Relaxed structures: R-3m RbYS2(10-11) on I-42d AgAlS2(110)

4 cells of RbYS2(10-11) on 3 of AgAlS2(110), with [1-210] along [1-10]; the film is strained by +0.0% and −0.3% in the plane and +0.2% along its normal. The learned potential PET-MAD placed the film on the substrate, for up to three pairs of terminations. DFT then relaxed up to 6 Å on each side of the interface, with the rest of the substrate held and the rest of the film rigid, and the same atoms of each slab alone.

The interface (27 Ag, 27 Al, 24 Rb, 102 S and 24 Y atoms), relaxed in r2SCAN+rVV10:
204
Lattice="4.9854 6.348 0 -14.6172 6.348 0 0 0 53.76" pbc="T T F"
S -8.43 3.828 7.351
S -1.895 3.828 7.351
S -9.979 10.176 7.351
S -12.161 7.224 8.015
S -5.627 7.224 8.015
S 0.907 7.224 8.015
Ag -7.832 5.989 8.332
Ag -1.298 5.989 8.332
Ag -9.381 12.337 8.332
Al -3.567 2.999 8.394
Al -11.649 9.347 8.394
Al -5.115 9.347 8.394
Ag -1.02 3.275 9.651
S -5.014 4.042 9.733
S 1.521 4.042 9.733
Ag -9.103 9.623 9.651
Ag -2.569 9.623 9.651
S -6.562 10.39 9.733
Al -11.34 6.293 9.873
Al -4.806 6.293 9.873
Al 1.729 6.293 9.873
S -1.146 0.724 10.122
S -9.229 7.072 10.122
S -2.695 7.072 10.122
S -12.458 6.973 11.73
S -5.924 6.973 11.73
S 0.61 6.973 11.73
Ag -4.029 3.14 11.925
Al -14.612 6.349 11.915
Al -8.078 6.349 11.915
Al -1.544 6.349 11.915
Ag -12.112 9.488 11.925
Ag -5.578 9.488 11.925
S -8.195 4.096 12.049
S -1.661 4.096 12.049
S -9.743 10.443 12.049
S -0.9 0.933 13.746
S -8.983 7.281 13.746
S -2.449 7.281 13.746
Al -7.309 3.174 13.924
Al -0.774 3.174 13.924
Ag -11.35 6.348 13.924
Ag -4.816 6.348 13.924
Ag 1.718 6.348 13.924
Al -8.857 9.522 13.924
S -5.162 3.828 14.102
S 1.372 3.828 14.102
S -6.71 10.176 14.102
S -8.429 3.828 15.764
S -1.895 3.828 15.764
S -9.978 10.176 15.764
Ag 0 0 15.942
Al -4.042 3.174 15.942
Al 2.493 3.174 15.942
Ag -8.083 6.348 15.942
Ag -1.549 6.348 15.942
Al -5.59 9.522 15.942
S -12.251 7.281 16.12
S -5.716 7.281 16.12
S 0.818 7.281 16.12
S -4.942 4.107 17.782
S 1.592 4.107 17.782
S -6.491 10.455 17.782
Ag -7.309 3.174 17.96
Ag -0.774 3.174 17.96
Al -11.35 6.348 17.96
Al -4.816 6.348 17.96
Al 1.718 6.348 17.96
Ag -8.857 9.522 17.96
S -1.12 0.654 18.138
S -9.203 7.002 18.138
S -2.669 7.002 18.138
S -12.594 7.099 19.708
Ag -5.315 9.419 19.741
S -5.854 6.963 19.848
S 0.603 7.042 19.819
Al -8.009 6.346 19.887
Ag -3.893 3.255 20.015
Al -1.547 6.35 20.025
S -8.082 4.127 20.058
Al 4.891 6.386 20.066
Ag 2.308 3.287 20.161
S -9.902 10.491 20.16
S -1.471 4.094 20.323
S -9.234 7.194 21.533
S -6.841 10.055 21.702
Ag -11.674 6.264 21.819
S -2.387 7.437 21.842
Al -7.129 3.335 21.927
Al -8.977 9.387 21.906
S -0.875 0.905 22.055
S -5.051 4.242 22.133
Ag 1.544 7.361 22.107
Al -0.591 3.203 22.29
Ag -4.829 6.822 22.424
S 1.623 3.406 22.625
Ag -7.599 6.815 23.267
S -8.54 4.169 23.433
Al -5.512 9.523 23.358
Ag -9.241 12.365 23.948
S -1.641 4.328 23.98
S -9.791 9.551 23.986
Al -3.861 3.841 24.055
Al -11.791 8.444 24.157
S -11.617 6.198 24.316
Ag -1.542 6.976 24.26
S 0.895 8.03 24.442
S -5.862 7.798 24.604
Rb 1.811 5.32 25.227
S -4.628 4.941 25.851
Rb -7.755 5.18 26.084
S -2.414 8.261 26.26
S -12.342 8.823 26.309
S -9.847 12.003 26.418
Y -4.874 2.494 27.084
Y -12.323 6.132 27.068
Y -9.764 9.402 27.134
Y -2.399 5.803 27.221
S -7.23 9.863 27.929
S -9.73 6.716 27.962
S -2.419 3.248 28.108
S 0.136 6.338 28.065
Rb -6.447 6.791 28.709
Rb -4.088 9.713 28.716
Rb 0.706 3.327 28.856
Rb 3.281 6.612 28.916
S -5.834 3.447 29.516
S -3.324 6.606 29.608
S -10.613 9.86 29.643
S -13.078 6.678 29.664
Y -3.295 4.01 30.548
Y -10.562 7.239 30.535
Y -8.069 10.429 30.542
Y -0.772 7.202 30.567
S -3.229 1.45 31.477
S -10.537 4.624 31.477
S -0.736 4.624 31.477
S -8.045 7.798 31.477
Rb -0.03 1.504 32.278
Rb -7.338 4.678 32.278
Rb 2.463 4.678 32.278
Rb -4.846 7.852 32.278
S -4.139 4.731 33.079
S -11.447 7.905 33.079
S -1.646 7.905 33.079
S -8.955 11.079 33.079
Y -4.099 2.13 34.013
Y -11.407 5.304 34.013
Y -1.606 5.304 34.013
Y -8.915 8.478 34.013
S -1.564 2.709 34.948
S -8.873 5.883 34.948
S 0.928 5.883 34.948
S -6.38 9.057 34.948
Rb 1.635 2.763 35.75
Rb -5.674 5.937 35.75
Rb 4.127 5.937 35.75
Rb -3.181 9.111 35.75
S -4.967 2.815 36.551
S -12.276 5.989 36.551
S -2.474 5.989 36.551
S -9.783 9.163 36.551
Y -2.434 3.389 37.485
Y -9.743 6.563 37.485
Y 0.059 6.563 37.485
Y -7.25 9.737 37.485
S 0.1 3.967 38.42
S -7.209 7.141 38.42
S 2.593 7.141 38.42
S -4.716 10.315 38.42
Rb -6.502 4.021 39.221
Rb -13.811 7.195 39.221
Rb -4.009 7.195 39.221
Rb -11.318 10.369 39.221
S -3.303 4.074 40.022
S -10.611 7.248 40.022
S -0.81 7.248 40.022
S -8.118 10.422 40.022
Y -10.578 4.649 40.944
Y -0.777 4.649 40.944
Y -3.284 1.493 40.954
Y -8.099 7.841 40.954
S -0.695 2.01 41.809
S -7.985 5.2 41.796
S 1.816 5.2 41.796
S -5.511 8.358 41.809
Rb -12.11 8.358 42.83
Rb -2.309 8.358 42.83
Rb -4.747 5.277 42.858
Rb -9.563 11.625 42.858
S -11.371 5.258 43.505
S -1.569 5.258 43.505
S -4.096 2.15 43.571
S -8.912 8.498 43.571
Y -8.768 5.786 44.244
Y 1.033 5.786 44.244
Y -1.401 2.593 44.29
Y -6.217 8.941 44.29
S 0.902 3.375 45.358
S -6.482 6.533 45.392
S 3.319 6.533 45.392
S -3.914 9.723 45.358
Rb -5.915 3.579 46.409
Rb -10.73 9.927 46.409

The strained slab of R-3m RbYS2(10-11) alone (24 Rb, 48 S and 24 Y atoms), relaxed in r2SCAN+rVV10:
96
Lattice="4.9854 6.348 0 -14.6172 6.348 0 0 0 34.56" pbc="T T F"
Rb -7.935 5.127 6.63
Rb 1.863 5.13 6.634
S -4.937 5.32 7.689
S -12.176 8.513 7.66
S -2.371 8.511 7.655
S -9.752 11.667 7.687
Y -5.07 2.91 8.802
Y -12.434 6.099 8.766
Y -2.632 6.1 8.766
Y -9.887 9.258 8.802
S -2.467 3.439 9.542
S -9.744 6.548 9.473
S 0.057 6.548 9.474
S -7.283 9.787 9.543
Rb 0.711 3.425 10.203
Rb -6.548 6.68 10.227
Rb 3.255 6.682 10.223
Rb -4.104 9.774 10.195
S -5.857 3.498 11.249
S -13.149 6.69 11.24
S -3.347 6.69 11.239
S -10.673 9.847 11.249
Y -3.265 4.047 12.104
Y -10.562 7.207 12.101
Y -0.761 7.207 12.101
Y -8.081 10.395 12.104
S -3.231 1.452 13.023
S -10.54 4.626 13.023
S -0.739 4.626 13.023
S -8.047 7.8 13.023
Rb -0.032 1.506 13.825
Rb -7.341 4.68 13.825
Rb 2.461 4.68 13.825
Rb -4.848 7.854 13.825
S -4.141 4.733 14.626
S -11.45 7.907 14.626
S -1.648 7.907 14.626
S -8.957 11.081 14.626
Y -4.101 2.132 15.56
Y -11.409 5.306 15.56
Y -1.608 5.306 15.56
Y -8.917 8.48 15.56
S -1.567 2.711 16.495
S -8.875 5.885 16.495
S 0.926 5.885 16.495
S -6.383 9.059 16.495
Rb 1.632 2.765 17.296
Rb -5.676 5.939 17.296
Rb 4.125 5.939 17.296
Rb -3.183 9.113 17.296
S -4.969 2.817 18.097
S -12.278 5.992 18.097
S -2.477 5.992 18.097
S -9.785 9.166 18.097
Y -2.437 3.391 19.031
Y -9.745 6.565 19.031
Y 0.056 6.565 19.031
Y -7.252 9.739 19.031
S 0.098 3.97 19.966
S -7.211 7.144 19.966
S 2.591 7.144 19.966
S -4.718 10.318 19.966
Rb -6.504 4.024 20.768
Rb -13.813 7.197 20.768
Rb -4.012 7.198 20.768
Rb -11.32 10.372 20.768
S -3.305 4.076 21.569
S -10.614 7.25 21.569
S -0.812 7.25 21.569
S -8.121 10.424 21.569
Y -3.286 1.495 22.501
Y -10.581 4.651 22.491
Y -0.779 4.651 22.491
Y -8.102 7.843 22.501
S -7.988 5.202 23.342
S 1.814 5.202 23.342
S -0.698 2.012 23.356
S -5.513 8.36 23.356
Rb -4.749 5.28 24.404
Rb -12.113 8.36 24.376
Rb -2.312 8.36 24.376
Rb -9.565 11.628 24.404
S -4.098 2.153 25.118
S -11.373 5.26 25.051
S -1.572 5.26 25.051
S -8.914 8.501 25.118
Y -1.404 2.595 25.837
Y -8.771 5.788 25.791
Y 1.031 5.788 25.791
Y -6.22 8.943 25.837
S 0.9 3.377 26.905
S -6.484 6.535 26.938
S 3.317 6.535 26.938
S -3.916 9.725 26.905
Rb -5.917 3.581 27.955
Rb -10.733 9.929 27.955
